Relaxed structures: SnSiTe3

Sheets with different numbers of (0001) layers were taken from layered SnSiTe3, stacked as in the bulk. Indices refer to the conventional cell of the ordered crystal (P-31m). Each sheet stands free in vacuum, and its atoms and in-plane lattice relaxed.

SnSiTe3 (P-31m), relaxed in rVV10:
{"group": "P-31m", "cell": {"a": 7.266, "c": 7.1}, "sites": [["Si", "2e", 0, 0, 0.1662], ["Sn", "2c", "1/3", "2/3", 0], ["Te", "6k", 0, 0.3328, 0.2842]]}

A sheet of SnSiTe3 (P-31m), 1 layer, relaxed in r2SCAN+rVV10:
10
Lattice="7.0854 0 0 -3.5427 6.1361 0 0 0 17.039" pbc="T T F"
Te 4.712 0 6.549
Te 1.187 2.055 6.549
Te -2.356 4.081 6.549
Si 0 0 7.36
Sn 3.543 2.045 8.52
Sn 0 4.091 8.52
Si 0 0 9.679
Te 2.373 0 10.49
Te -1.187 2.055 10.49
Te 2.356 4.081 10.49

A sheet of SnSiTe3 (P-31m), 1 layer, relaxed in rVV10:
10
Lattice="7.2164 0 0 -3.6082 6.2496 0 0 0 17.039" pbc="T T F"
Te 4.812 0 6.507
Te 1.202 2.082 6.507
Te -2.406 4.167 6.507
Si 0 0 7.344
Sn 3.608 2.083 8.52
Sn 0 4.166 8.52
Si 0 0 9.695
Te 2.404 0 10.532
Te -1.202 2.082 10.532
Te 2.406 4.167 10.532

A sheet of SnSiTe3 (P-31m), 2 layers, relaxed in r2SCAN+rVV10:
20
Lattice="7.1024 0 0 -3.5512 6.1509 0 0 0 24.1502" pbc="T T F"
Te 4.735 0 6.514
Te 1.183 2.05 6.514
Te -2.368 4.101 6.514
Si 0 0 7.34
Sn 3.551 2.05 8.467
Sn 0 4.101 8.467
Si 0 0 9.662
Te 2.386 0 10.449
Te -1.193 2.066 10.449
Te 2.358 4.085 10.449
Te 4.717 0 13.701
Te 1.193 2.066 13.701
Te -2.358 4.085 13.701
Si 0 0 14.488
Sn 3.551 2.05 15.683
Sn 0 4.101 15.683
Si 0 0 16.81
Te 2.367 0 17.636
Te -1.183 2.05 17.636
Te 2.368 4.101 17.636

A sheet of SnSiTe3 (P-31m), 2 layers, relaxed in rVV10:
20
Lattice="7.2375 0 0 -3.6187 6.2678 0 0 0 24.1502" pbc="T T F"
Te 4.84 0 6.488
Te 1.199 2.076 6.488
Te -2.42 4.192 6.488
Si 0 0 7.346
Sn 3.619 2.089 8.485
Sn 0 4.179 8.485
Si 0 0 9.701
Te 2.42 0 10.519
Te -1.21 2.096 10.519
Te 2.409 4.172 10.519
Te 4.817 0 13.631
Te 1.21 2.096 13.631
Te -2.409 4.172 13.631
Si 0 0 14.449
Sn 3.619 2.089 15.665
Sn 0 4.179 15.665
Si 0 0 16.804
Te 2.397 0 17.662
Te -1.199 2.076 17.662
Te 2.42 4.192 17.662
